Relaxed crystal structures

Co2As2O7 (C2/m), relaxed in r2SCAN:
{"group": "C2/m", "cell": {"a": 6.574, "b": 8.483, "c": 4.774, "beta": 102.21}, "sites": [["Co", "4g", 0, 0.3076, 0], ["As", "4i", 0.2361, 0, 0.404], ["O", "2c", 0, 0, 0.5], ["O", "4i", 0.4001, 0, 0.7279], ["O", "8j", 0.2373, 0.1658, 0.2113]]}

Na2Ir2O7 (Imma), relaxed in r2SCAN:
{"group": "Imma", "cell": {"a": 7.173, "b": 9.928, "c": 7.482}, "sites": [["Na", "4a", 0, 0, 0], ["Na", "4c", 0.25, 0.25, 0.25], ["Ir", "4b", 0, 0, 0.5], ["Ir", "4d", 0.25, 0.25, 0.75], ["O", "4e", 0, 0.25, 0.8311], ["O", "8h", 0, 0.0842, 0.2846], ["O", "16j", 0.2077, 0.1151, 0.5705]]}
